Relaxed point defects in Sn2SeS (Pmc21)

Each is one defect in a periodic cell, named by the atoms that it adds and removes. Nearby atoms may have rearranged, and its site needn't be the most stable one. Unless it was free, the lattice is the bulk crystal's, which may come from another functional.

Se in place of one Sn atom (S12Se13Sn23, charge +1, atomic moments summing to 0.7 μB), relaxed in r2SCAN+rVV10:
48
Lattice="-4.0344 9.076 0 -12.1032 0 0 0 -4.538 11.3382" pbc="T T T"
Sn -12.177 0.387 0.018
Sn -8.168 0.45 0.008
Sn -1.975 1.57 2.734
Sn -6.013 1.692 2.73
Sn -10.045 6.201 2.708
Se -3.906 -1.008 2.837
Se -8.013 -0.936 2.829
Se -7.806 3.77 2.846
Sn -14.005 6.115 2.819
Sn -6.027 6.097 2.754
Se -11.973 3.524 2.878
Se -3.888 3.529 2.885
Se -16.031 7.906 2.87
Se -10.298 1.776 3.07
S -10.135 1.345 5.236
S -5.995 1.307 5.324
S -1.936 1.265 5.326
S -5.961 5.89 5.342
S -10.052 5.95 5.322
S -14.047 5.823 5.394
Sn -12.157 -0.548 5.649
Sn -7.984 -0.428 5.582
Sn -4.009 -0.428 5.644
Sn -8.041 4.216 5.637
Sn -4.005 4.102 5.68
Sn -12.043 4.194 5.81
Sn -6.061 -1.639 8.433
Sn -6.081 2.87 8.427
Sn -10.116 -1.671 8.456
Sn -2.01 -1.667 8.461
Se -4.093 0.943 8.547
Se -12.137 0.955 8.516
Se -8.171 0.954 8.497
Sn -14.129 2.865 8.46
Sn -10.094 2.933 8.484
Se -12.157 5.494 8.539
Se -8.129 5.502 8.537
Se -4.1 5.449 8.568
S -6.146 -1.282 11.022
S -2.085 -1.283 11.044
S -6.146 3.2 11.035
S -10.165 -1.354 11.059
S -14.198 3.187 11.051
S -10.169 3.267 11.061
Sn -4.096 -4.111 11.326
Sn -12.144 0.433 11.267
Sn -8.172 0.421 11.291
Sn -4.11 0.453 11.322

Sn in place of one S atom (S11Se12Sn25, charge -2), loosely relaxed in r2SCAN+rVV10:
48
Lattice="-4.0344 9.076 0 -12.1032 0 0 0 -4.538 11.3382" pbc="T T T"
Sn -4.119 4.944 0.009
Sn -12.202 5.014 0.022
Sn -8.104 5.036 0.009
Sn -12.122 0.507 0.054
Sn -8.156 0.47 0.088
Sn -10.059 1.586 2.686
Sn -5.97 1.619 2.729
Sn -10.029 6.123 2.713
Sn -1.999 1.603 2.755
Se -12.072 3.524 2.832
Se -7.956 3.5 2.783
Sn -5.99 6.144 2.8
Sn -14.083 6.177 2.761
Se -12.041 -0.978 2.851
Se -7.938 -1.021 2.897
Se -3.961 -1.037 2.892
Se -3.941 3.567 2.892
S -5.938 1.313 5.316
S -2.061 1.281 5.338
S -10.044 5.687 5.34
S -14.085 5.924 5.319
S -6.001 5.922 5.366
Sn -10.062 1.475 5.556
Sn -8.121 3.904 5.555
Sn -12.062 4.018 5.625
Sn -12.2 -0.52 5.661
Sn -7.947 -0.463 5.67
Sn -4.033 -0.432 5.653
Sn -4.035 4.245 5.681
Sn -6.052 -1.694 8.355
Sn -10.03 -1.569 8.399
Sn -2.012 -1.639 8.415
Sn -10.082 2.849 8.444
Sn -14.131 2.915 8.413
Sn -6.019 2.941 8.443
Se -8.127 5.403 8.539
Se -12.212 0.948 8.624
Se -8.047 0.966 8.614
Se -4.075 0.971 8.568
Se -12.162 5.517 8.596
Se -4.027 5.572 8.576
S -6.115 -1.294 11.019
S -10.144 -1.178 10.996
S -14.193 3.304 11.027
S -6.105 3.308 11.041
S -2.123 -1.304 11.055
S -10.171 3.214 11.128
Sn -4.118 -4.091 11.315

Sn in place of one S atom (S11Se12Sn25, charge -1, atomic moments summing to 0.6 μB), relaxed in r2SCAN+rVV10:
48
Lattice="-4.0344 9.076 0 -12.1032 0 0 0 -4.538 11.3382" pbc="T T T"
Sn -4.113 4.924 0.008
Sn -12.196 5.008 0.005
Sn -8.143 0.438 0.056
Sn -12.128 0.488 0.054
Sn -5.971 1.617 2.734
Sn -10.056 1.7 2.663
Sn -10.033 6.163 2.71
Sn -1.985 1.622 2.76
Se -7.943 3.541 2.779
Se -12.072 3.581 2.816
Sn -14.09 6.185 2.762
Sn -5.987 6.165 2.789
Se -12.037 -0.978 2.931
Se -7.959 -1.005 2.911
Se -3.947 -1.002 2.883
Se -3.949 3.555 2.895
S -5.95 1.343 5.335
S -10.037 5.735 5.325
S -14.093 5.882 5.338
S -2.068 1.329 5.357
S -6.059 5.846 5.367
Sn -10.066 1.417 5.527
Sn -8.101 3.969 5.521
Sn -12.099 4.08 5.59
Sn -12.275 -0.473 5.737
Sn -7.885 -0.446 5.708
Sn -4.033 -0.411 5.654
Sn -4.047 4.187 5.687
Sn -6.039 -1.716 8.392
Sn -2.024 -1.685 8.417
Sn -10.03 -1.597 8.398
Sn -10.072 2.833 8.449
Sn -14.137 2.905 8.442
Sn -6.002 2.922 8.449
Se -8.132 5.366 8.506
Se -12.206 0.948 8.615
Se -8.04 0.964 8.595
Se -4.065 0.953 8.573
Se -12.143 5.487 8.561
Se -4.025 5.559 8.58
S -6.12 -1.316 11.03
S -10.139 -1.187 10.99
S -6.095 3.295 11.046
S -2.113 -1.321 11.054
S -10.156 3.197 11.082
S -14.2 3.28 11.05
Sn -4.105 -4.104 11.295
Sn -8.109 0.487 11.332

Sn in place of one Se atom (S12Se11Sn25, charge -2), relaxed in r2SCAN+rVV10:
48
Lattice="-4.0344 9.076 0 -12.1032 0 0 0 -4.538 11.3382" pbc="T T T"
Sn -12.183 0.438 0.048
Sn -8.109 4.986 0.012
Sn -4.124 4.981 0.031
Sn -10.013 1.556 2.723
Sn -5.99 1.619 2.747
Sn -2 1.583 2.705
Sn -14.069 6.116 2.694
Sn -10.059 6.091 2.718
Se -11.998 -0.995 2.783
Sn -5.992 6.139 2.798
Se -7.982 -1.055 2.9
Se -3.971 -1.052 2.891
Se -12.022 3.455 2.905
Se -7.968 3.524 2.897
Se -3.957 3.525 2.91
S -9.992 1.273 5.296
S -6.02 1.285 5.336
S -2.031 1.298 5.286
S -14.039 5.807 5.303
S -10.096 5.77 5.331
S -6.035 5.9 5.376
Sn -8.041 -0.463 5.686
Sn -12.109 -0.378 5.732
Sn -4.024 -0.439 5.683
Sn -12.118 4.017 5.651
Sn -8.084 4.111 5.732
Sn -4.002 4.197 5.806
Sn -6.059 -1.724 8.416
Sn -12.118 0.923 8.428
Sn -14.171 2.914 8.392
Sn -10.029 2.94 8.378
Sn -6.05 2.906 8.437
Sn -10.1 -1.522 8.495
Sn -1.988 -1.487 8.49
Se -4.075 5.654 8.547
Se -8.048 0.976 8.579
Se -4.14 0.971 8.577
Se -12.162 5.426 8.571
Se -8.077 5.513 8.555
S -6.132 -1.314 11.021
S -14.24 3.27 11.006
S -10.131 3.272 11.013
S -6.129 3.282 11.024
S -10.111 -1.263 11.087
S -2.107 -1.218 11.096
Sn -8.141 -4.104 11.296
Sn -4.119 -4.072 11.292
Sn -12.152 0.523 11.287

Sn in place of one Se atom (S12Se11Sn25, charge -1, atomic moments summing to 0.6 μB), loosely relaxed in r2SCAN+rVV10:
48
Lattice="-4.0344 9.076 0 -12.1032 0 0 0 -4.538 11.3382" pbc="T T T"
Sn -12.174 0.434 0.027
Sn -8.106 4.987 0.019
Sn -4.118 4.979 0.035
Sn -10.013 1.581 2.736
Sn -2.004 1.599 2.717
Sn -14.066 6.118 2.728
Sn -10.065 6.094 2.732
Se -12.015 -0.982 2.83
Sn -6.002 1.616 2.754
Sn -6.014 6.144 2.8
Se -7.984 -1.046 2.889
Se -3.987 -1.042 2.879
Se -12.031 3.466 2.914
Se -7.973 3.534 2.892
Se -3.969 3.536 2.911
S -10.012 1.277 5.308
S -6.03 1.281 5.34
S -2.016 1.289 5.303
S -14.066 5.832 5.342
S -10.098 5.782 5.343
S -6.02 5.95 5.389
Sn -12.112 -0.392 5.64
Sn -8.045 -0.459 5.663
Sn -4.038 -0.442 5.663
Sn -12.133 4.033 5.657
Sn -8.077 4.14 5.72
Sn -4.023 4.201 5.767
Sn -9.995 2.906 8.323
Sn -6.033 -1.695 8.422
Sn -12.121 0.935 8.424
Sn -14.217 2.906 8.379
Sn -6.041 2.902 8.443
Sn -10.075 -1.552 8.534
Sn -1.992 -1.515 8.533
Se -8.05 5.523 8.542
Se -4.078 5.622 8.543
Se -8.045 0.962 8.566
Se -4.118 0.961 8.568
Se -12.145 5.479 8.555
S -6.123 -1.298 11.025
S -14.223 3.282 10.991
S -10.14 3.267 10.96
S -6.124 3.276 11.029
S -10.098 -1.301 11.114
S -2.11 -1.26 11.121
Sn -8.12 -4.095 11.294
Sn -4.122 -4.085 11.295
Sn -12.143 0.428 11.308
